Relaxed structures: amorphous SiO2/HfO2 with an oxide layer of 75% Ga and 25% Sr

Each slab has the added oxide between SiO2 below and HfO2 above. Learned potentials melted, quenched and relaxed it. DFT then relaxed only its middle, for up to 12 steps.

A slab (Ga6Hf24O107Si24Sr2), relaxed in r2SCAN:
163
Lattice="10.5 0 0 0 10.5 0 0 0 29" pbc="T T F"
O 0.8 4.905 5.431
O 2.121 7.28 5.415
O 3.674 9.359 5.72
O 4.831 1.484 5.825
O 0.813 2.128 5.777
O 10.127 7.461 5.786
O 3.021 3.514 5.892
Si 0.868 6.426 5.999
O 6.137 9.443 6.056
Si 1.425 3.586 6.18
O 0.05 10.174 6.189
Si 4.831 10.38 6.299
Si 3.241 7.932 6.387
Si 4.372 2.923 6.58
O 5.405 4.219 6.565
O 4.287 6.705 6.572
Si 9.913 8.779 6.74
O 6.742 6.724 6.808
Si 0.687 0.964 6.926
O 8.355 8.876 6.97
Si 6.857 8.357 7.052
Si 5.452 5.758 7.178
O 1.055 6.288 7.617
O 2.126 0.716 7.669
O 1.073 3.748 7.755
O 2.691 8.242 7.904
O 4.603 10.493 7.891
O 4.023 2.496 8.123
O 10.264 1.556 8.15
O 0.096 8.623 8.202
Si 3.498 0.993 8.521
Si 1.317 7.613 8.508
O 6.269 8.581 8.537
O 5.309 5.519 8.785
Si 0.381 2.865 8.909
O 9.592 3.577 9.608
O 6.918 3.701 9.876
O 1.553 2.748 10.028
Si 5.504 4.5 10.02
O 3.368 0.853 10.109
O 1.476 7.332 10.077
Si 6.352 8.883 10.104
O 4.187 3.588 10.403
O 7.556 9.882 10.486
O 4.909 9.412 10.57
Si 8.384 3.722 10.673
Si 2.625 3.548 10.945
O 3.965 6.911 10.876
O 6.555 7.508 10.914
O 2.099 5.054 11.14
O 9.93 0.451 11.229
Si 2.412 6.636 11.205
Si 3.853 10.362 11.3
O 5.72 5.186 11.483
O 8.639 5.007 11.633
Si 8.734 9.963 11.608
O 8.221 2.526 11.745
Si 5.364 6.765 11.706
O 2.543 9.634 11.926
O 9.154 8.465 12.062
O 2.687 2.81 12.38
O 4.678 0.613 12.479
Ga 9.628 1.676 12.613
Sr 5.801 2.901 12.692
O 2.155 7.205 12.692
O 8.17 0.25 13.003
O 5.279 7.127 13.242
Si 2.08 8.741 13.237
Si 8.786 5.056 13.284
O 0.653 1.458 13.591
O 9.731 6.358 13.56
Si 9.625 7.974 13.554
Si 1.966 2.368 13.781
O 0.553 8.779 13.823
O 9.567 3.707 13.86
O 7.325 5.069 13.989
Ga 4.404 0.104 14.231
O 4.713 4.332 14.412
O 3.039 9.287 14.436
Ga 5.695 5.873 14.507
O 3.155 1.522 14.587
Ga 7.662 9.963 14.615
O 8.532 8.39 14.66
O 1.729 3.563 14.825
O 5.911 1.921 14.861
O 5.829 9.677 14.983
Ga 0.018 3.897 15.6
O 8.487 0.654 15.758
Hf 4.271 2.966 15.847
Hf 7.436 2.435 16.085
O 5.351 6.78 16.104
O 8.815 3.791 16.516
O 0.231 5.502 16.467
Ga 5.47 8.604 16.486
Sr 1.842 10.348 16.51
O 4.054 1.329 17.041
O 6.032 3.628 17.029
O 3.593 4.296 17.11
O 0.841 3.157 17.362
O 3.942 9.16 17.443
O 7.027 8.974 17.494
O 10.316 9.286 17.457
O 7.247 1.5 17.806
Hf 1.81 5.041 17.813
O 7.279 6.062 17.8
Hf 8.662 10.424 17.782
Hf 5.19 5.474 17.861
Hf 9.157 5.402 18.001
O 3.272 6.451 18.134
O 0.568 6.446 18.609
O 9.666 1.279 18.729
Hf 4.097 0.681 18.896
O 2.149 1.14 19.076
Hf 0.679 2.4 19.224
Hf 6.837 2.956 19.205
Hf 7.188 7.804 19.183
Hf 3.668 8.066 19.196
Hf 0.025 8.221 19.178
O 5.39 6.974 19.283
O 8.763 4.034 19.427
O 8.908 6.889 19.45
O 1.691 4.197 19.605
O 5.529 4.399 19.554
O 1.883 9.007 19.56
O 8.691 9.387 19.591
O 5.419 1.741 19.712
O 5.129 9.526 19.671
O 0.087 2.966 21.273
O 3.588 2.97 21.269
O 7.086 2.972 21.271
O 0.087 8.215 21.284
O 3.588 8.218 21.285
O 7.086 8.219 21.285
O 0.088 0.239 21.477
O 3.588 0.244 21.473
O 7.091 0.244 21.475
O 0.09 5.494 21.471
O 3.587 5.496 21.47
O 7.093 5.496 21.475
Hf 1.838 4.381 21.755
Hf 5.339 4.384 21.755
Hf 8.84 4.382 21.759
Hf 1.84 9.63 21.769
Hf 5.338 9.631 21.769
Hf 8.837 9.629 21.771
Hf 0.089 1.715 22.857
Hf 3.59 1.72 22.855
Hf 7.089 1.72 22.856
Hf 0.09 6.962 22.864
Hf 3.589 6.963 22.864
Hf 7.09 6.965 22.866
O 1.841 3.01 23.226
O 5.335 3.012 23.226
O 8.835 3.009 23.228
O 1.839 8.257 23.24
O 5.337 8.257 23.24
O 8.834 8.256 23.242
O 1.839 0.572 23.287
O 5.339 0.573 23.285
O 8.839 0.571 23.29
O 1.838 5.816 23.286
O 5.339 5.817 23.284
O 8.844 5.816 23.289

A slab (Ga6Hf24O107Si24Sr2), relaxed in r2SCAN:
163
Lattice="10.5 0 0 0 10.5 0 0 0 29" pbc="T T F"
O 8.537 1.519 5.49
O 7.627 9.33 5.527
O 7.318 6.586 5.592
O 9.685 7.836 5.722
O 0.241 3.421 5.833
O 8.149 4.062 5.765
O 1.026 5.926 5.996
Si 9.214 2.897 6.149
O 5.529 4.662 6.137
Si 7.677 0.293 6.221
Si 8.112 7.9 6.157
Si 7.079 5.138 6.327
O 2.837 4.144 6.384
Si 1.261 4.443 6.634
Si 0.442 7.311 6.575
O 6.146 0.677 6.654
O 1.574 8.473 6.841
Si 4.309 4.074 7.063
O 4.557 2.524 7.375
O 8.451 0.153 7.639
O 9.367 2.627 7.747
O 7.882 7.853 7.777
O 7.405 5.312 7.918
Si 5.653 1.527 7.974
O 10.353 6.924 8.026
O 3.285 7.091 8.139
Si 2.449 8.462 8.224
O 0.984 4.418 8.254
Si 8.473 1.536 8.507
O 4.376 4.827 8.497
O 7.002 2.208 8.577
O 3.362 9.729 8.572
Si 7.291 6.694 8.767
O 5.745 7.101 8.915
Si 4.351 6.326 9.073
O 5.094 0.762 9.256
Si 0.156 7.514 9.51
O 1.507 8.39 9.522
Si 3.642 0.284 9.746
O 9.06 0.934 9.898
Si 0.799 4.593 9.874
O 2.495 1.414 9.97
O 9.587 8.639 9.966
O 7.924 6.415 10.229
O 0.523 6.158 10.331
O 2.141 3.995 10.55
O 3.966 6.409 10.637
O 10.101 3.846 10.7
Si 9.366 10.075 10.718
O 6.747 4.077 10.878
Si 2.78 2.608 11.085
O 4.374 2.647 11.083
O 3.813 10.013 11.143
Si 7.364 5.44 11.421
O 0.187 10.445 11.623
O 8.15 9.721 11.724
Ga 5.848 2.982 11.99
Si 4.586 6.566 12.118
O 6.149 6.176 12.23
Si 9.8 4.021 12.313
O 8.548 5.089 12.471
O 2.324 2.245 12.623
Si 3.548 9.353 12.558
O 6.864 1.69 12.683
O 4.482 8.071 12.692
O 1.981 8.828 12.741
O 9.425 2.488 12.819
Si 0.627 9.739 13.001
O 3.662 5.696 13.11
O 0.432 4.564 13.309
Si 8.383 9.288 13.277
O 9.943 8.659 13.373
Si 8.165 1.758 13.596
O 7.267 8.231 13.691
O 3.822 10.413 13.75
Ga 3.701 1.767 13.77
O 4.913 3.146 13.776
O 8.499 0.225 14.064
Sr 1.492 6.6 14.094
O 0.937 0.207 14.256
Ga 4.287 4.732 14.541
Sr 0.762 2.774 14.932
O 8.13 2.631 14.965
O 5.915 5.242 15.208
Hf 6.998 7.189 15.35
Ga 2.347 10.308 15.381
O 3.039 1.607 15.495
O 2.822 5.011 15.609
O 2.723 8.513 15.652
Ga 7.137 3.924 15.762
O 8.585 8.196 15.914
O 8.193 5.451 16.098
O 5.625 8.096 16.364
O 1.993 0.072 17.239
O 6.942 2.876 17.288
O 1.708 3.074 17.306
Hf 3.843 8.544 17.277
Ga 3.201 4.934 17.43
O 4.562 10.484 17.545
O 9.917 0.042 17.576
O 4.352 3.478 17.589
O 10.207 6.916 17.646
Hf 3.222 1.71 17.701
O 9.553 3.448 17.735
Hf 8.888 8.721 17.719
O 4.147 6.57 17.788
Hf 8.784 5.437 18.011
O 7.459 10.186 17.975
Hf 8.51 1.598 18.053
O 7.614 7.279 18.403
O 1.92 5.192 18.757
O 2.142 8.507 18.79
Hf 0.703 3.348 19.009
Hf 5.856 3.348 19.034
O 7.1 4.972 18.996
Hf 0.899 10.362 18.977
Hf 5.859 0.01 19.092
Hf 5.775 6.656 19.1
Hf 0.971 6.931 19.186
O 1.962 1.591 19.324
O 5.044 8.601 19.438
O 4.612 1.648 19.49
O 7.153 1.7 19.479
O 9.932 1.628 19.559
O 10.047 5.153 19.635
O 10.086 8.678 19.561
O 4.723 5.017 19.683
O 0.664 3.353 21.236
O 5.912 3.358 21.216
O 0.663 6.858 21.239
O 5.91 6.862 21.218
O 0.664 10.36 21.238
O 5.91 10.369 21.214
O 3.383 3.36 21.42
O 8.637 3.355 21.424
O 3.38 6.862 21.416
O 8.637 6.858 21.426
O 3.381 10.361 21.418
O 8.637 10.357 21.422
Hf 4.5 1.611 21.698
Hf 9.755 1.606 21.718
Hf 4.499 5.111 21.699
Hf 9.752 5.106 21.721
Hf 4.498 8.613 21.697
Hf 9.753 8.609 21.721
Hf 1.919 3.357 22.818
Hf 7.16 3.356 22.805
Hf 1.919 6.859 22.819
Hf 7.16 6.859 22.805
Hf 1.919 10.359 22.819
Hf 7.16 10.36 22.803
O 0.624 1.61 23.196
O 3.068 1.608 23.236
O 5.868 1.615 23.175
O 8.31 1.605 23.237
O 0.622 5.108 23.195
O 3.066 5.11 23.234
O 5.867 5.113 23.172
O 8.306 5.106 23.236
O 0.623 8.61 23.196
O 3.067 8.609 23.235
O 5.868 8.618 23.168
O 8.307 8.609 23.238

A slab (Ga6Hf24O107Si24Sr2), relaxed in r2SCAN:
163
Lattice="10.5 0 0 0 10.5 0 0 0 29" pbc="T T F"
O 0.289 7.352 5.43
O 8.168 8.371 5.428
O 7.539 0.433 5.588
O 8.546 5.795 5.638
O 2.95 8.216 5.635
O 5.524 9.154 5.56
O 7.878 3.098 5.964
Si 9.219 7.242 5.963
Si 7.068 9.426 6.03
O 3.415 0.221 6.29
O 10.325 4.081 6.335
Si 4.06 9.236 6.289
O 9.895 1.526 6.357
Si 1.636 7.568 6.356
Si 8.265 1.59 6.465
O 1.94 2.366 6.483
Si 8.732 4.411 6.456
Si 0.412 2.685 6.9
O 2.099 6.208 7.129
Si 2.875 1.327 7.334
O 1.203 8.597 7.546
O 9.375 7.399 7.58
O 7.112 9.356 7.662
O 4.313 8.902 7.84
O 7.849 1.303 8.044
O 4.19 2.051 7.98
O 8.316 4.594 8
Si 10.303 8.498 8.343
O 9.588 9.929 8.294
O 1.874 0.763 8.524
O 0.317 2.795 8.528
O 5.764 4.244 8.529
O 3.12 4.274 8.554
Si 2.657 5.803 8.603
Si 8.041 10.284 8.629
Si 4.426 3.384 8.882
O 3.954 6.67 9.059
Si 7.211 4.621 9.168
Si 4.027 8.293 9.322
Si 0.968 1.694 9.475
O 1.442 5.751 9.69
O 7.36 6.131 9.808
O 0.055 8.23 9.918
O 2.6 8.671 10.007
O 7.731 10.066 10.181
O 10.345 0.922 10.339
O 4.525 3.024 10.43
O 7.514 3.605 10.409
O 5.093 8.856 10.405
O 1.934 2.391 10.54
Si 1.323 8.407 10.941
O 9.681 5.7 11.074
Si 0.791 5.673 11.18
Si 8.19 6.327 11.199
O 4.699 0.726 11.628
O 8.284 7.874 11.668
Si 7.934 9.463 11.671
Si 0.044 0.431 11.859
Si 4.643 2.317 11.874
O 1.332 7.063 11.86
Si 5.016 9.65 11.863
O 1.094 9.698 11.902
Si 7.354 3.759 12.036
Si 1.778 2.838 12.075
O 1.231 4.37 12.071
O 7.337 5.426 12.283
O 9.123 10.347 12.406
O 5.97 3.018 12.496
O 6.545 9.584 12.47
O 0.702 1.704 12.711
O 3.267 2.714 12.708
O 8.629 3.181 12.825
O 3.978 8.898 12.804
Ga 8.806 4.083 14.432
O 9.472 5.792 14.441
Ga 3.218 9.094 14.451
O 5.259 1.305 14.708
O 2.543 0.199 14.839
O 7.003 4.269 14.854
Sr 6.999 6.751 15.023
O 1.854 7.881 15.001
Sr 0.283 1.119 15.27
Ga 6.124 2.751 15.343
Ga 3.627 1.534 15.606
O 4.533 8.136 15.591
Hf 0.073 6.863 15.669
O 8.985 8.206 15.712
O 9.397 3.126 15.869
O 2.024 2.546 15.968
O 4.518 3.357 16.112
O 1.735 5.614 16.06
Ga 3.112 6.917 16.13
O 6.873 2.597 17.23
O 3.997 0.437 17.252
Hf 1.727 3.965 17.298
O 9.977 5.516 17.257
O 6.801 7.794 17.278
O 10.024 0.104 17.354
O 3.892 5.685 17.393
O 6.924 10.27 17.424
Hf 8.619 9.006 17.519
O 6.936 5.101 17.603
O 0.22 8.008 17.57
Hf 5.178 9.076 17.573
Hf 8.67 3.819 17.674
O 3.108 8.24 17.684
Hf 5.172 3.914 17.891
O 0.22 2.927 18.166
O 3.159 3.084 18.405
Ga 1.562 8.992 18.368
Hf 6.913 1.149 18.915
Hf 10.194 1.179 19.017
Hf 3.636 1.255 19.032
Hf 6.892 6.538 19.004
O 8.527 2.368 19.13
Hf 10.403 6.47 19.066
Hf 3.39 6.628 19.146
O 8.644 7.648 19.059
O 5.158 7.727 19.145
O 1.656 5.209 19.234
O 1.679 0.127 19.274
O 5.337 2.383 19.277
O 5.163 10.324 19.445
O 8.745 5.104 19.497
O 8.622 10.344 19.493
O 5.123 5.203 19.56
O 1.613 7.699 19.689
O 3.407 6.259 21.147
O 6.914 6.256 21.149
O 10.416 6.256 21.149
O 3.415 1.011 21.153
O 6.911 1.008 21.151
O 10.414 1.005 21.151
O 3.412 3.732 21.343
O 6.914 3.731 21.343
O 10.414 3.728 21.338
O 3.414 8.984 21.344
O 6.913 8.981 21.341
O 10.414 8.98 21.34
Hf 5.163 4.848 21.631
Hf 8.665 4.847 21.632
Hf 1.662 4.85 21.631
Hf 1.664 10.101 21.634
Hf 5.164 10.101 21.635
Hf 8.664 10.098 21.634
Hf 3.413 2.265 22.736
Hf 6.913 2.263 22.734
Hf 10.414 2.264 22.733
Hf 3.412 7.513 22.732
Hf 6.913 7.513 22.731
Hf 10.414 7.512 22.732
O 1.664 0.973 23.107
O 5.164 0.973 23.108
O 8.663 0.972 23.103
O 1.663 6.222 23.105
O 5.159 6.223 23.099
O 8.665 6.222 23.101
O 1.661 3.414 23.16
O 5.163 3.415 23.161
O 8.665 3.414 23.162
O 1.662 8.664 23.161
O 5.164 8.663 23.161
O 8.662 8.663 23.16

A slab (Ga6Hf24O107Si24Sr2), relaxed in r2SCAN:
163
Lattice="10.5 0 0 0 10.5 0 0 0 29" pbc="T T F"
O 8.62 4.161 5.346
O 5.714 4.137 5.539
O 0.747 5.16 5.504
O 2.702 7.331 5.632
O 5.277 7.773 5.818
O 3.892 2.138 5.966
Si 7.195 4.681 6.017
O 7.341 6.293 5.955
O 3.81 9.864 6.144
Si 10.064 4.243 6.166
Si 2.022 5.938 6.221
O 3.202 4.806 6.255
Si 4.367 3.67 6.389
Si 3.845 8.242 6.386
O 0.061 2.708 6.515
O 7.486 8.92 6.604
Si 6.628 7.547 6.672
O 9.301 0.423 6.785
Si 3.911 0.792 6.924
Si 8.727 9.537 7.436
O 9.757 8.275 7.518
Si 9.943 1.676 7.639
O 7.202 4.192 7.555
O 9.688 4.899 7.617
O 1.394 6.51 7.604
O 2.667 0.768 7.935
O 5.21 1.019 7.92
O 4.679 3.568 7.978
O 3.847 7.892 7.99
O 6.277 7.185 8.239
Si 0.535 7.675 8.324
Si 8.517 4.153 8.474
O 8.979 2.593 8.591
O 1.433 8.998 8.568
O 0.371 0.977 8.771
Si 5.148 2.332 8.907
O 8.257 10.079 8.886
Si 1.675 0.043 8.972
Si 4.896 7.31 9.097
O 4.228 5.958 9.715
O 0.023 6.95 9.662
O 6.468 2.74 9.771
O 8.47 5.152 9.79
O 3.998 2.058 10.071
O 5.31 8.248 10.319
Si 9.185 6.505 10.443
Si 8.404 9.502 10.445
O 8.238 7.847 10.497
O 1.912 0.134 10.562
O 9.946 9.752 10.9
Si 4.444 5.411 11.232
Si 6.536 3.358 11.285
O 5.982 4.885 11.318
Si 0.568 0.23 11.518
O 7.481 10.337 11.489
O 0.166 1.79 11.581
Si 3.904 2.539 11.607
O 3.479 4.139 11.619
O 9.742 6.092 11.913
Si 4.932 8.201 11.892
O 7.915 3.264 12.009
O 3.951 9.424 12.034
O 5.44 2.53 12.194
O 4.311 6.698 12.222
Ga 9.428 2.511 12.588
O 3.177 1.665 12.795
O 6.25 8.409 12.828
O 1.029 10.154 12.958
Ga 2.81 10.201 13.124
Ga 7.047 10.403 13.268
Si 9.642 5.675 13.463
O 8.697 1.159 13.739
O 9.761 4.018 13.656
O 8.148 6.17 13.945
O 5.614 0.614 14.235
Ga 6.934 7.474 14.296
O 0.383 6.015 14.457
Hf 3.986 2.387 14.664
O 3.183 9.376 14.719
O 2.478 3.542 14.927
O 7.306 9.252 14.927
Sr 7.559 3.608 15.003
O 5.178 3.959 14.963
Si 9.502 1.073 15.219
O 0.135 2.192 15.295
O 5.357 7.519 15.275
Hf 4.921 9.625 15.55
Hf 0.667 4.115 15.554
O 9.974 10.064 15.554
Sr 1.239 8.068 15.743
O 3.83 1.094 16.127
Hf 4.909 5.616 16.07
O 8.263 1.516 16.184
O 9.305 4.758 16.334
O 3.026 6.319 16.331
Ga 8.537 9.244 16.326
O 6.929 5.665 16.352
O 8.933 7.49 16.549
Si 8.427 5.985 16.96
O 1.289 4.173 17.531
O 4.676 9.461 17.525
O 1.757 9.476 17.622
O 4.521 4.751 17.801
O 8.093 10.009 17.928
Hf 3.106 0.494 18.048
Ga 8.165 1.405 18.028
Hf 2.559 5.748 18.201
O 0.952 6.931 18.254
O 6.937 2.73 18.444
O 8.442 5.859 18.552
O 1.592 1.505 18.689
O 6.447 7.532 18.836
O 4.433 1.678 18.924
O 9.495 2.404 18.857
Hf 0.971 3.185 19.335
Hf 4.91 3.463 19.346
O 3.314 7.245 19.331
Hf 1.379 8.546 19.309
Hf 8.269 4.037 19.429
Hf 4.866 8.544 19.39
Hf 8.023 8.58 19.458
O 2.883 4.287 19.773
O 10.009 9.22 19.8
O 3.098 9.818 19.856
O 6.441 4.629 20.019
O 10.132 4.577 20.016
O 6.534 9.779 19.996
O 4.762 3.303 21.55
O 1.264 3.297 21.552
O 8.271 3.297 21.552
O 1.267 8.546 21.56
O 8.275 8.546 21.561
O 4.766 8.551 21.558
O 4.764 0.576 21.75
O 4.767 5.829 21.745
O 8.267 5.826 21.75
O 1.262 0.574 21.755
O 8.267 0.573 21.754
O 1.265 5.825 21.753
Hf 3.016 4.715 22.034
Hf 6.515 4.716 22.033
Hf 10.016 4.712 22.038
Hf 3.013 9.963 22.042
Hf 6.514 9.964 22.042
Hf 10.016 9.961 22.046
Hf 8.265 2.05 23.138
Hf 1.263 2.052 23.14
Hf 4.763 2.052 23.134
Hf 1.266 7.298 23.144
Hf 4.768 7.299 23.14
Hf 8.269 7.296 23.143
O 3.013 3.347 23.509
O 6.512 3.346 23.504
O 10.014 3.346 23.514
O 3.015 8.595 23.516
O 6.517 8.595 23.514
O 10.019 8.593 23.523
O 3.014 0.906 23.564
O 6.512 0.906 23.562
O 10.013 0.904 23.568
O 3.02 6.152 23.562
O 6.516 6.153 23.561
O 10.015 6.151 23.566

A slab (Ga6Hf24O107Si24Sr2), relaxed in r2SCAN:
163
Lattice="10.5 0 0 0 10.5 0 0 0 29" pbc="T T F"
O 6.755 5.609 5.442
O 3.919 6.022 5.432
O 9.316 6.219 5.449
O 10.026 8.776 5.449
O 8.464 3.611 5.617
O 1.366 6.71 5.615
O 8.96 0.891 5.831
Si 8.218 5.173 6.016
Si 10.4 7.28 6.016
O 2.693 2.35 6.129
Si 5.292 5.45 6.116
O 5.055 3.831 6.183
O 0.951 0.298 6.296
Si 9.948 10.167 6.299
Si 8.991 2.382 6.535
Si 2.692 6.386 6.466
O 4.995 1.237 6.824
Si 4.161 2.634 6.801
O 0.071 2.704 6.808
Si 1.38 1.749 6.894
O 3.12 7.67 7.36
O 5.299 9.043 7.435
O 5.401 6.365 7.482
O 2.547 5.173 7.56
O 8.339 5.241 7.635
O 10.437 7.407 7.647
O 9.418 9.768 7.797
Si 5.199 0.071 7.95
O 8.08 2.36 7.889
Si 4.609 7.704 8.018
O 3.86 3.095 8.323
O 1.715 1.569 8.458
Si 9.597 8.398 8.647
O 6.625 0.3 8.657
O 3.906 0.121 8.928
Si 3.162 4.442 8.887
O 8.208 7.57 8.916
Si 8.342 5.941 9.075
Si 7.653 1.48 9.161
O 9.798 5.504 9.64
O 4.666 7.787 9.625
Si 2.655 0.903 9.675
O 1.776 4.319 9.823
O 4.173 5.285 9.827
O 8.781 0.752 10.023
O 6.757 2.48 10.03
O 7.173 5.357 9.981
O 10.055 8.888 10.095
O 1.853 10.226 10.44
Si 0.472 4.956 10.61
Si 4.417 6.597 10.736
O 3.336 1.768 10.886
Sr 5.873 9.581 10.97
Si 9.2 9.987 11.025
Si 6.774 5.37 11.547
O 0.868 6.264 11.464
Si 6.487 2.619 11.624
O 10.261 3.879 11.618
O 5.773 6.647 11.646
O 3.268 7.08 11.679
O 7.954 9.328 11.704
O 5.845 4.09 11.874
Si 1.342 10.178 12.009
O 10.284 0.087 12.056
O 5.516 1.451 12.057
O 7.962 2.644 12.314
O 8.114 5.282 12.447
Si 1.836 7.102 12.438
Si 3.759 1.204 12.478
Si 8.987 3.865 12.636
O 1.436 8.654 12.592
O 4.236 10.063 12.612
O 2.139 0.782 12.851
O 1.958 6.352 13.843
O 3.989 2.015 13.928
O 9.404 3.752 14.173
Ga 4.882 9.735 14.247
O 5.014 7.999 14.683
O 4.543 5.184 14.989
O 6.004 0.309 15.329
O 9.711 6.455 15.328
Hf 2.728 5.536 15.458
Ga 8.431 7.604 15.683
O 3.547 10.137 15.664
Hf 4.616 1.751 15.763
O 1.404 4.009 15.751
Hf 9.945 4.603 15.835
O 8.21 9.327 15.845
Ga 5.964 5.082 16.05
O 6.121 3.216 16.095
Ga 4.028 8.358 16.152
O 7.029 6.613 16.366
O 2.558 7.303 16.515
Sr 1.41 10.326 16.84
Hf 6.926 10.153 17.138
O 3.136 1.956 17.204
O 8.61 4.172 17.278
O 3.206 4.85 17.47
O 0.358 1.87 17.583
O 5.25 8.596 17.561
O 5.571 1.306 17.708
O 0.259 8.265 17.717
O 0.51 5.212 17.774
O 8.078 1.168 17.915
Hf 1.758 3.353 17.88
O 5.912 5.055 17.965
Hf 6.915 2.991 18.069
Ga 1.442 6.881 18.161
Ga 6.744 6.971 18.265
O 7.684 8.77 18.431
O 2.974 10.192 18.884
O 8.329 6.5 19.094
Hf 4.131 1.411 19.176
Hf 9.648 1.625 19.163
Hf 9.49 4.902 19.209
Hf 4.234 5.017 19.186
O 3.011 6.888 19.179
Hf 9.499 8.36 19.247
Hf 4.172 8.654 19.337
O 3.044 3.242 19.459
O 5.544 3.156 19.622
O 8.301 3.224 19.558
O 10.3 10.254 19.625
O 0.38 3.301 19.668
O 5.51 6.867 19.699
O 0.251 6.719 19.782
O 5.41 10.264 19.788
O 4.324 1.5 21.364
O 9.575 1.505 21.361
O 4.328 5.001 21.364
O 9.578 5.006 21.363
O 4.33 8.506 21.367
O 9.582 8.498 21.364
O 1.599 1.5 21.557
O 6.849 1.501 21.561
O 1.603 5.001 21.559
O 6.853 5.002 21.558
O 1.608 8.5 21.558
O 6.855 8.499 21.56
Hf 0.485 3.251 21.845
Hf 5.735 3.251 21.848
Hf 0.487 6.751 21.848
Hf 5.739 6.75 21.848
Hf 0.488 10.249 21.844
Hf 5.736 10.249 21.849
Hf 3.071 1.499 22.946
Hf 8.32 1.501 22.946
Hf 3.071 4.998 22.948
Hf 8.322 5.001 22.947
Hf 3.074 8.499 22.949
Hf 8.324 8.499 22.948
O 4.362 3.25 23.316
O 9.612 3.253 23.314
O 4.365 6.748 23.317
O 9.616 6.75 23.32
O 4.365 10.251 23.322
O 9.614 10.253 23.312
O 1.921 3.248 23.374
O 7.172 3.252 23.375
O 7.175 6.75 23.377
O 1.924 6.751 23.378
O 1.923 10.248 23.373
O 7.174 10.249 23.374

A slab (Ga6Hf24O107Si24Sr2), relaxed in r2SCAN:
163
Lattice="10.5 0 0 0 10.5 0 0 0 29" pbc="T T F"
O 10.09 9.16 5.333
O 9.346 1.275 5.417
O 10.116 6.56 5.402
O 9.196 4.045 5.548
O 2.081 8.043 5.642
Si 0.441 7.893 5.914
O 7.469 5.895 6.083
Si 9.2 10.285 6.108
Si 9.087 5.543 6.193
O 4.703 9.292 6.232
O 7.614 9.796 6.205
Si 9.341 2.633 6.337
O 5.853 1.203 6.399
O 4.55 5.86 6.389
Si 3.198 8.731 6.714
Si 6.062 10.117 6.744
O 5.995 3.833 6.86
Si 6.083 5.442 6.856
O 0.166 2.857 7.239
Si 6.465 2.39 7.342
O 8.076 2.392 7.317
O 2.293 9.936 7.308
O 10.027 10.475 7.514
Si 3.392 6.002 7.59
O 0.282 7.858 7.555
O 1.754 5.787 7.657
O 9.614 5.577 7.77
O 3.493 7.612 7.867
Si 1.002 10.329 8.208
O 6.267 6.156 8.299
Si 0.398 6.431 8.366
O 6.15 9.936 8.36
O 3.85 4.76 8.56
O 1.461 1.271 8.789
Si 0.568 2.601 8.781
O 6.029 2.026 8.86
Si 6.258 0.539 9.545
O 1.587 3.707 9.536
O 9.663 2.518 9.584
O 0.871 9.501 9.613
Si 6.689 6.06 9.82
Si 2.982 4.488 9.933
O 0.116 6.361 9.956
O 7.812 0.499 10.074
O 6.911 4.47 10.105
O 8.053 6.841 10.248
O 2.832 6.046 10.494
O 5.107 0.139 10.611
Si 8.957 1.507 10.647
O 5.471 6.717 10.619
Si 9.362 6.253 11.024
O 3.908 3.778 11.083
Si 0.978 10.192 11.091
O 2.516 0.198 11.341
O 10.252 0.768 11.281
Si 4.026 6.819 11.328
Si 7.524 3.943 11.513
O 3.737 8.391 11.487
Si 3.976 10.009 11.616
O 8.069 2.428 11.667
O 8.894 4.82 11.665
O 0.668 9.124 12.227
O 9.813 6.984 12.372
O 6.251 4.12 12.534
Si 4.598 4.298 12.498
O 4.213 5.889 12.666
Si 10.04 8.404 13.115
O 4.542 10.328 13.084
O 8.62 9.1 13.389
O 4.001 3.469 13.725
O 0.248 8.13 14.553
Si 4.787 10.003 14.658
Ga 7.737 8.596 14.941
O 4.006 8.661 15.039
O 6.373 9.837 15.042
O 0.228 0.734 15.1
O 7.679 6.787 15.179
O 4.463 0.971 15.39
Hf 4.032 2.864 15.596
Sr 10.325 6.068 15.706
Ga 0.228 9.516 15.809
Sr 7.823 1.354 15.935
Ga 7.128 5.251 15.958
O 1.99 3.219 16.059
O 5.604 4.118 16.064
O 8.643 4.19 16.074
Ga 0.672 2.009 16.2
O 8.868 9.503 16.196
Ga 3.016 7.695 16.253
O 2.188 6.055 16.415
O 1.805 9.065 16.627
O 10.01 2.335 17.536
O 3.932 2.859 17.709
O 10.099 7.65 17.718
O 4.098 7.928 17.77
Hf 2.15 4.444 17.92
O 7.151 5.419 17.913
O 7.114 0.162 17.997
O 7.152 2.812 17.963
O 0.176 5.033 18.005
O 7.103 8.145 18.02
O 0.21 10.384 18.122
O 3.653 0.018 18.18
Hf 8.867 4.023 18.215
O 3.897 5.344 18.19
Hf 8.86 9.22 18.321
Hf 5.511 4.083 18.368
Hf 5.45 9.347 18.43
Ga 1.95 9.569 18.433
O 1.807 2.67 19.112
Hf 0.12 6.701 19.404
O 1.895 7.962 19.392
Hf 0.115 1.451 19.474
Hf 3.609 1.559 19.464
Hf 3.679 6.845 19.518
Hf 7.183 6.792 19.548
Hf 7.169 1.503 19.551
O 5.373 2.667 19.799
O 8.963 2.684 19.773
O 8.878 0.15 19.933
O 8.875 5.394 19.865
O 1.95 5.467 19.851
O 8.922 7.925 19.902
O 5.403 7.984 19.914
O 5.463 0.176 19.993
O 1.907 0.271 20.017
O 5.566 5.411 19.989
O 0.17 1.332 21.629
O 3.682 1.327 21.633
O 7.182 1.332 21.631
O 0.165 6.58 21.626
O 3.681 6.577 21.628
O 7.169 6.582 21.629
O 0.171 4.056 21.82
O 3.674 4.051 21.817
O 7.171 4.055 21.822
O 0.176 9.307 21.815
O 3.679 9.304 21.821
O 7.177 9.305 21.826
Hf 1.922 5.17 22.107
Hf 5.422 5.174 22.112
Hf 8.92 5.175 22.11
Hf 1.927 10.423 22.112
Hf 5.429 10.422 22.115
Hf 8.927 10.427 22.113
Hf 0.171 2.59 23.211
Hf 3.675 2.589 23.212
Hf 7.174 2.589 23.212
Hf 0.173 7.84 23.206
Hf 3.676 7.836 23.209
Hf 7.175 7.837 23.213
O 1.924 1.298 23.58
O 5.43 1.299 23.584
O 8.927 1.298 23.586
O 1.923 3.739 23.637
O 5.42 3.74 23.641
O 8.921 3.741 23.639
O 1.923 6.547 23.572
O 5.424 6.547 23.585
O 8.92 6.548 23.581
O 1.924 8.987 23.637
O 5.424 8.989 23.643
O 8.929 8.99 23.639
